Relaxed structures from a DFT study of Pd on Nb's site at the top of the slip by 1/2[1-11] on (110) in Nb (Im-3m)

They can include metastable forms and reference structures, such as a clean host or a free molecule. Learned potentials proposed many of the starting structures, and made any amorphous part.

A guest at one site (Nb107Pd), relaxed in r2SCAN with the slip held:
108
Lattice="7.6295 -5.3949 0 1.9074 10.7897 0 -1.4305 0 21.1812" pbc="T T T"
Nb 5.722 -4.048 1.077
Nb 4.772 -1.356 1.075
Nb 7.626 -1.352 1.087
Nb 1.913 -1.348 1.079
Nb 3.82 1.345 1.089
Nb 0.96 1.351 1.075
Nb 6.678 1.35 1.099
Nb 2.855 4.047 1.1
Nb 8.582 4.046 1.079
Nb 5.714 4.053 1.093
Nb 1.908 6.744 1.094
Nb 4.763 6.748 1.081
Nb 3.817 -2.7 3.398
Nb 6.689 -2.709 3.436
Nb 0.003 -0.002 3.423
Nb 2.868 0.003 3.43
Nb 5.73 -0.015 3.441
Nb 1.916 2.708 3.421
Nb 4.764 2.7 3.44
Nb 7.616 2.69 3.42
Nb 0.95 5.398 3.441
Nb 3.803 5.412 3.445
Nb 6.674 5.389 3.43
Nb 2.853 8.101 3.44
Nb 5.712 -4.036 5.728
Nb 1.928 -1.364 5.729
Nb 0.984 1.343 5.718
Nb 8.553 4.053 5.719
Nb 4.787 -1.363 5.752
Nb 7.635 -1.361 5.771
Nb 3.832 1.342 5.756
Nb 6.682 1.358 5.768
Nb 2.847 4.043 5.769
Nb 5.7 4.054 5.759
Nb 1.898 6.76 5.774
Nb 4.756 6.751 5.757
Pd 0.003 -0.003 7.935
Nb 2.9 -0.031 8.048
Nb 6.718 -2.753 8.107
Nb 3.819 -2.701 8.08
Nb 5.737 -0.024 8.121
Nb 1.908 2.654 8.099
Nb 4.765 2.699 8.103
Nb 7.629 2.743 8.096
Nb 0.948 5.4 8.129
Nb 3.792 5.426 8.124
Nb 6.642 5.415 8.053
Nb 2.824 8.149 8.102
Nb 1.387 0.02 10.495
Nb 8.156 5.377 10.495
Nb 5.254 -2.686 10.559
Nb 4.245 0.019 10.58
Nb 7.135 0.003 10.619
Nb 0.472 2.745 10.618
Nb 3.332 2.713 10.599
Nb 6.21 2.685 10.596
Nb 2.396 5.382 10.62
Nb 5.29 5.382 10.579
Nb 1.434 8.036 10.615
Nb 4.28 8.086 10.557
Nb 3.327 -1.351 12.917
Nb 6.186 -1.348 12.932
Nb -0.485 1.338 12.897
Nb 2.376 1.337 12.917
Nb 5.236 1.35 12.935
Nb 1.432 4.043 12.94
Nb 4.307 4.044 12.935
Nb 7.16 4.056 12.912
Nb 0.478 6.745 12.941
Nb 3.351 6.743 12.933
Nb 6.208 6.748 12.915
Nb 2.386 9.454 12.896
Nb 5.244 -2.698 15.232
Nb 1.427 0.003 15.235
Nb 4.286 0.003 15.242
Nb 0.48 2.696 15.24
Nb 5.25 5.391 15.24
Nb 8.109 5.394 15.232
Nb 1.432 8.094 15.239
Nb 4.286 8.094 15.231
Nb 7.148 0 15.256
Nb 3.343 2.696 15.258
Nb 6.199 2.698 15.254
Nb 2.386 5.393 15.257
Nb 3.338 -1.348 17.58
Nb 6.198 -1.346 17.59
Nb -0.475 1.349 17.581
Nb 5.245 1.349 17.602
Nb 2.383 1.352 17.594
Nb 1.429 4.047 17.599
Nb 4.292 4.044 17.602
Nb 7.152 4.043 17.591
Nb 0.477 6.743 17.597
Nb 3.338 6.744 17.59
Nb 6.201 6.74 17.579
Nb 2.384 9.441 17.578
Nb 5.248 -2.703 19.916
Nb 1.433 -0.001 19.919
Nb 4.289 -0.005 19.935
Nb 7.147 0.002 19.932
Nb 0.477 2.699 19.928
Nb 3.337 2.699 19.937
Nb 6.198 2.698 19.936
Nb 2.381 5.401 19.938
Nb 5.247 5.394 19.926
Nb 8.11 5.393 19.917
Nb 1.431 8.097 19.924
Nb 4.293 8.091 19.917

A guest at one site (Nb107Pd), relaxed in r2SCAN with the slip held:
108
Lattice="7.6295 -5.3949 0 1.9074 10.7897 0 -1.4305 0 21.1812" pbc="T T T"
Nb 5.73 -4.05 1.098
Nb 7.631 -1.354 1.094
Nb 1.91 -1.345 1.097
Nb 4.769 -1.349 1.057
Nb 0.957 1.347 1.086
Nb 6.67 1.346 1.095
Nb 3.807 1.351 1.096
Nb 5.717 4.048 1.092
Nb 8.578 4.037 1.076
Nb 2.863 4.055 1.076
Nb 1.907 6.743 1.087
Nb 4.772 6.749 1.095
Nb 3.821 -2.692 3.435
Nb 6.685 -2.708 3.424
Nb -0.009 -0.008 3.398
Nb 2.851 0.011 3.424
Nb 5.72 -0.005 3.433
Nb 1.911 2.703 3.399
Nb 4.763 2.697 3.435
Nb 7.635 2.702 3.435
Nb 0.953 5.386 3.431
Nb 3.81 5.391 3.434
Nb 6.68 5.395 3.435
Nb 2.864 8.102 3.432
Nb 5.712 -4.054 5.739
Nb 7.628 -1.352 5.738
Nb 1.909 -1.344 5.741
Nb 4.768 -1.348 5.739
Pd 0.957 1.349 5.722
Nb 6.676 1.342 5.744
Nb 3.824 1.357 5.738
Nb 2.854 4.041 5.746
Nb 8.59 4.05 5.746
Nb 1.908 6.743 5.741
Nb 4.766 6.75 5.747
Nb 5.721 4.046 5.755
Nb 3.813 -2.675 8.065
Nb 6.684 -2.717 8.071
Nb 0.001 -0.025 8.073
Nb 2.854 0.018 8.07
Nb 5.724 -0.022 8.062
Nb 1.909 2.723 8.081
Nb 4.76 2.693 8.085
Nb 7.633 2.69 8.081
Nb 0.953 5.377 8.082
Nb 3.809 5.404 8.085
Nb 6.683 5.399 8.085
Nb 2.861 8.109 8.08
Nb 5.241 -2.689 10.578
Nb 1.43 -0.015 10.562
Nb 4.293 -0.003 10.576
Nb 7.14 0.025 10.579
Nb 0.472 2.71 10.565
Nb 3.338 2.678 10.586
Nb 6.204 2.716 10.584
Nb 2.377 5.374 10.589
Nb 5.245 5.386 10.583
Nb 8.111 5.413 10.582
Nb 1.44 8.102 10.587
Nb 4.301 8.069 10.578
Nb 3.339 -1.351 12.927
Nb 6.194 -1.341 12.927
Nb 2.378 1.343 12.926
Nb -0.474 1.355 12.924
Nb 5.239 1.354 12.933
Nb 1.424 4.045 12.918
Nb 4.291 4.045 12.935
Nb 7.16 4.046 12.93
Nb 0.477 6.745 12.928
Nb 3.342 6.736 12.929
Nb 6.204 6.742 12.932
Nb 2.389 9.439 12.922
Nb 5.244 -2.696 15.246
Nb 1.432 -0.003 15.242
Nb 4.287 0 15.248
Nb 7.147 0.006 15.246
Nb 0.473 2.702 15.243
Nb 3.337 2.7 15.249
Nb 2.383 5.394 15.246
Nb 8.111 5.394 15.244
Nb 1.433 8.087 15.247
Nb 4.296 8.088 15.247
Nb 6.199 2.698 15.252
Nb 5.248 5.393 15.25
Nb 3.338 -1.348 17.595
Nb 6.196 -1.347 17.588
Nb -0.476 1.347 17.591
Nb 5.238 1.35 17.601
Nb 2.38 1.354 17.588
Nb 4.289 4.048 17.596
Nb 7.157 4.041 17.595
Nb 1.427 4.051 17.59
Nb 0.478 6.742 17.592
Nb 3.343 6.745 17.599
Nb 6.203 6.739 17.593
Nb 2.389 9.436 17.59
Nb 5.249 -2.702 19.928
Nb 1.433 0 19.928
Nb 4.291 0.001 19.932
Nb 7.145 0.001 19.932
Nb 0.476 2.703 19.922
Nb 3.333 2.7 19.934
Nb 6.197 2.699 19.94
Nb 2.381 5.396 19.937
Nb 5.247 5.396 19.934
Nb 8.108 5.387 19.924
Nb 1.435 8.092 19.934
Nb 4.297 8.091 19.932

A guest at one site (Nb107Pd), relaxed in r2SCAN with the slip held:
108
Lattice="7.6295 -5.3949 0 1.9074 10.7897 0 -1.4305 0 21.1812" pbc="T T T"
Nb 5.732 -4.053 1.085
Nb 4.772 -1.356 1.09
Nb 7.63 -1.357 1.091
Nb 1.901 -1.345 1.087
Nb 3.812 1.341 1.092
Nb 0.963 1.351 1.072
Nb 6.68 1.358 1.094
Nb 2.854 4.041 1.095
Nb 8.571 4.041 1.069
Nb 5.722 4.054 1.093
Nb 1.907 6.754 1.093
Nb 4.77 6.752 1.09
Nb 3.817 -2.7 3.415
Nb 6.684 -2.695 3.42
Pd -0.001 -0.001 3.408
Nb 2.875 -0.004 3.414
Nb 5.724 -0.007 3.425
Nb 1.91 2.692 3.426
Nb 4.767 2.697 3.432
Nb 7.625 2.705 3.425
Nb 0.952 5.397 3.428
Nb 3.812 5.403 3.425
Nb 6.664 5.397 3.414
Nb 2.856 8.091 3.42
Nb 5.729 -4.051 5.721
Nb 4.778 -1.359 5.722
Nb 7.636 -1.36 5.737
Nb 1.905 -1.347 5.723
Nb 3.816 1.338 5.734
Nb 0.968 1.351 5.739
Nb 6.678 1.357 5.736
Nb 2.853 4.04 5.738
Nb 8.573 4.044 5.74
Nb 5.718 4.057 5.734
Nb 1.9 6.759 5.737
Nb 4.759 6.751 5.721
Nb 3.813 -2.699 8.088
Nb 6.689 -2.706 8.068
Nb 0.003 -0.001 8.06
Nb 2.865 -0.019 8.058
Nb 5.728 -0.008 8.08
Nb 1.924 2.685 8.094
Nb 4.77 2.697 8.085
Nb 7.613 2.716 8.092
Nb 0.951 5.396 8.088
Nb 3.809 5.4 8.079
Nb 6.675 5.415 8.058
Nb 2.845 8.097 8.068
Nb 5.247 -2.697 10.574
Nb 1.424 0.008 10.573
Nb 4.281 0.007 10.575
Nb 7.148 -0.003 10.591
Nb 0.471 2.705 10.582
Nb 3.338 2.708 10.591
Nb 6.203 2.684 10.59
Nb 2.386 5.398 10.588
Nb 5.255 5.386 10.575
Nb 8.111 5.389 10.572
Nb 1.437 8.088 10.583
Nb 4.29 8.091 10.572
Nb 3.335 -1.349 12.925
Nb 6.195 -1.348 12.931
Nb -0.48 1.349 12.926
Nb 2.383 1.348 12.929
Nb 5.244 1.349 12.933
Nb 1.43 4.045 12.937
Nb 4.292 4.047 12.931
Nb 7.156 4.045 12.931
Nb 0.479 6.74 12.937
Nb 3.343 6.745 12.928
Nb 6.199 6.743 12.925
Nb 2.386 9.443 12.924
Nb 5.244 -2.696 15.244
Nb 1.429 0.002 15.244
Nb 0.476 2.7 15.249
Nb 5.248 5.393 15.246
Nb 8.108 5.394 15.246
Nb 1.431 8.091 15.247
Nb 4.292 8.092 15.246
Nb 4.287 -0.002 15.253
Nb 7.151 0.001 15.253
Nb 3.338 2.698 15.25
Nb 6.201 2.696 15.253
Nb 2.386 5.396 15.258
Nb 6.196 -1.35 17.601
Nb 3.338 -1.349 17.594
Nb 2.383 1.345 17.6
Nb -0.474 1.351 17.59
Nb 5.246 1.353 17.606
Nb 1.429 4.043 17.606
Nb 7.152 4.045 17.594
Nb 4.293 4.05 17.601
Nb 0.478 6.744 17.603
Nb 3.337 6.743 17.596
Nb 6.201 6.744 17.592
Nb 2.383 9.44 17.594
Nb 5.25 -2.704 19.942
Nb 1.427 -0.004 19.942
Nb 4.29 -0.001 19.942
Nb 7.15 0.002 19.938
Nb 0.483 2.698 19.926
Nb 3.334 2.697 19.935
Nb 6.19 2.697 19.925
Nb 2.383 5.398 19.943
Nb 5.251 5.398 19.943
Nb 8.109 5.393 19.938
Nb 1.43 8.099 19.944
Nb 4.294 8.092 19.905

A guest at one site (Nb107Pd), relaxed in r2SCAN with the slip held:
108
Lattice="7.6295 -5.3949 0 1.9074 10.7897 0 -1.4305 0 21.1812" pbc="T T T"
Nb 5.712 -4.045 1.077
Nb 1.91 -1.358 1.079
Nb 4.768 -1.348 1.081
Nb 7.627 -1.341 1.077
Pd 0.955 1.349 1.082
Nb 3.825 1.35 1.078
Nb 6.674 1.348 1.081
Nb 2.857 4.039 1.08
Nb 5.722 4.046 1.079
Nb 8.588 4.052 1.079
Nb 1.907 6.743 1.079
Nb 4.769 6.745 1.081
Nb 3.816 -2.693 3.409
Nb 6.681 -2.703 3.41
Nb -0.006 -0.004 3.422
Nb 2.854 0.006 3.411
Nb 5.719 -0.005 3.409
Nb 1.914 2.703 3.426
Nb 4.766 2.694 3.411
Nb 7.637 2.705 3.412
Nb 0.951 5.387 3.413
Nb 3.808 5.387 3.412
Nb 6.681 5.4 3.412
Nb 2.862 8.099 3.414
Nb 5.728 -4.044 5.722
Nb 7.63 -1.354 5.723
Nb 1.905 -1.344 5.724
Nb 0.952 1.35 5.723
Nb 3.81 1.349 5.72
Nb 6.674 1.347 5.727
Nb 5.724 4.046 5.734
Nb 8.581 4.042 5.742
Nb 2.865 4.051 5.741
Nb 1.907 6.742 5.734
Nb 4.77 6.744 5.727
Nb 4.767 -1.35 5.754
Nb 3.815 -2.695 8.081
Nb 6.68 -2.699 8.08
Nb 0 -0.004 8.083
Nb 2.859 0.003 8.077
Nb 5.72 -0.004 8.082
Nb 1.908 2.703 8.082
Nb 4.768 2.696 8.078
Nb 7.629 2.7 8.077
Nb 0.947 5.398 8.078
Nb 3.814 5.393 8.077
Nb 6.678 5.393 8.078
Nb 2.866 8.091 8.077
Nb 5.246 -2.696 10.584
Nb 1.431 -0.002 10.585
Nb 4.289 -0.001 10.585
Nb 7.151 0.002 10.583
Nb 0.475 2.699 10.586
Nb 3.339 2.697 10.585
Nb 6.199 2.699 10.585
Nb 2.387 5.395 10.585
Nb 5.246 5.395 10.584
Nb 8.106 5.394 10.588
Nb 1.43 8.091 10.584
Nb 4.293 8.091 10.583
Nb 3.337 -1.349 12.933
Nb 6.199 -1.348 12.931
Nb -0.477 1.349 12.936
Nb 5.242 1.348 12.936
Nb 2.381 1.351 12.931
Nb 1.431 4.048 12.933
Nb 4.292 4.046 12.932
Nb 7.154 4.044 12.934
Nb 0.477 6.742 12.931
Nb 3.341 6.745 12.936
Nb 6.202 6.743 12.932
Nb 2.383 9.44 12.932
Nb 5.248 -2.699 15.253
Nb 1.429 0 15.253
Nb 4.291 0.001 15.25
Nb 7.149 0 15.255
Nb 0.479 2.701 15.251
Nb 3.337 2.697 15.255
Nb 6.199 2.701 15.258
Nb 2.383 5.393 15.257
Nb 5.246 5.398 15.255
Nb 8.107 5.391 15.253
Nb 1.433 8.091 15.256
Nb 4.292 8.091 15.251
Nb 6.201 -1.352 17.61
Nb 3.34 -1.349 17.573
Nb -0.475 1.347 17.609
Nb 2.378 1.347 17.611
Nb 5.24 1.348 17.604
Nb 4.289 4.047 17.599
Nb 7.148 4.042 17.591
Nb 1.433 4.05 17.59
Nb 0.475 6.743 17.598
Nb 3.341 6.747 17.603
Nb 6.207 6.744 17.609
Nb 2.386 9.444 17.609
Nb 5.249 -2.7 19.935
Nb 1.426 0.002 19.939
Nb 4.289 -0.004 19.94
Nb 7.15 -0.007 19.934
Nb 0.481 2.699 19.923
Nb 3.332 2.692 19.936
Nb 6.204 2.706 19.936
Nb 2.379 5.388 19.936
Nb 5.251 5.4 19.935
Nb 8.101 5.39 19.922
Nb 1.433 8.1 19.934
Nb 4.294 8.098 19.941

A guest at one site (Nb107Pd), relaxed in r2SCAN with the slip held:
108
Lattice="7.6295 -5.3949 0 1.9074 10.7897 0 -1.4305 0 21.1812" pbc="T T T"
Nb 5.726 -4.04 1.068
Nb 1.904 -1.352 1.083
Nb 7.626 -1.355 1.067
Nb 4.764 -1.346 1.071
Nb 0.959 1.347 1.068
Nb 6.671 1.344 1.071
Nb 3.822 1.351 1.086
Nb 2.858 4.04 1.07
Nb 5.715 4.038 1.07
Nb 8.586 4.05 1.07
Nb 1.912 6.751 1.071
Nb 4.771 6.751 1.072
Nb 3.812 -2.693 3.406
Nb 6.676 -2.698 3.44
Nb 0.007 0 3.404
Nb 2.86 0 3.407
Nb 5.716 0.001 3.405
Nb 1.909 2.693 3.406
Nb 4.771 2.701 3.422
Nb 7.631 2.697 3.416
Nb 0.951 5.393 3.412
Nb 3.815 5.395 3.415
Nb 6.679 5.396 3.411
Nb 2.858 8.091 3.421
Nb 5.722 -4.047 5.738
Nb 1.907 -1.35 5.738
Nb 4.767 -1.348 5.734
Nb 7.629 -1.349 5.736
Nb 0.954 1.348 5.734
Nb 3.815 1.349 5.737
Nb 6.675 1.346 5.733
Nb 2.859 4.046 5.733
Nb 5.721 4.044 5.73
Nb 8.584 4.048 5.734
Nb 1.909 6.746 5.731
Nb 4.772 6.745 5.733
Nb 3.815 -2.698 8.084
Nb 6.677 -2.699 8.082
Nb 0.001 -0.001 8.084
Nb 2.861 0.002 8.084
Nb 5.722 0.001 8.084
Nb 1.908 2.699 8.084
Nb 4.768 2.697 8.083
Nb 7.629 2.697 8.085
Nb 0.952 5.393 8.081
Nb 3.815 5.394 8.084
Nb 6.677 5.395 8.081
Nb 2.86 8.093 8.082
Nb 5.244 -2.696 10.589
Nb 1.431 -0.002 10.587
Nb 4.29 0.001 10.587
Nb 7.152 -0.001 10.59
Nb 0.477 2.698 10.587
Nb 3.339 2.697 10.589
Nb 6.199 2.698 10.586
Nb 2.384 5.395 10.587
Nb 5.247 5.396 10.59
Nb 8.106 5.394 10.587
Nb 1.431 8.093 10.588
Nb 4.291 8.091 10.587
Nb 3.337 -1.348 12.936
Nb 6.199 -1.348 12.933
Nb -0.475 1.348 12.937
Nb 2.385 1.35 12.933
Nb 5.244 1.347 12.937
Nb 1.427 4.045 12.938
Nb 4.29 4.043 12.94
Nb 7.154 4.048 12.937
Nb 0.478 6.746 12.941
Nb 3.34 6.743 12.938
Nb 6.199 6.744 12.935
Nb 2.384 9.441 12.934
Nb 5.245 -2.697 15.23
Nb 3.34 2.699 15.25
Nb 1.428 8.089 15.249
Nb 1.431 0 15.264
Nb 4.285 0 15.266
Nb 7.149 -0.001 15.259
Nb 0.48 2.693 15.265
Nb 6.197 2.698 15.255
Nb 2.384 5.395 15.256
Nb 5.248 5.397 15.259
Nb 8.113 5.394 15.266
Nb 4.29 8.097 15.265
Nb 6.195 -1.354 17.603
Nb 3.332 -1.347 17.602
Nb -0.473 1.346 17.6
Nb 5.242 1.344 17.601
Nb 2.388 1.352 17.588
Nb 1.428 4.039 17.599
Nb 4.287 4.038 17.6
Nb 7.157 4.051 17.6
Nb 3.341 6.75 17.601
Nb 6.203 6.75 17.604
Nb 0.484 6.752 17.601
Nb 2.377 9.438 17.585
Nb 5.245 -2.697 19.926
Pd 1.431 0 19.926
Nb 4.303 0.001 19.926
Nb 7.151 -0.004 19.924
Nb 0.476 2.707 19.926
Nb 3.334 2.69 19.926
Nb 6.199 2.697 19.926
Nb 2.384 5.395 19.926
Nb 5.247 5.399 19.928
Nb 8.095 5.394 19.926
Nb 1.434 8.099 19.926
Nb 4.292 8.082 19.926
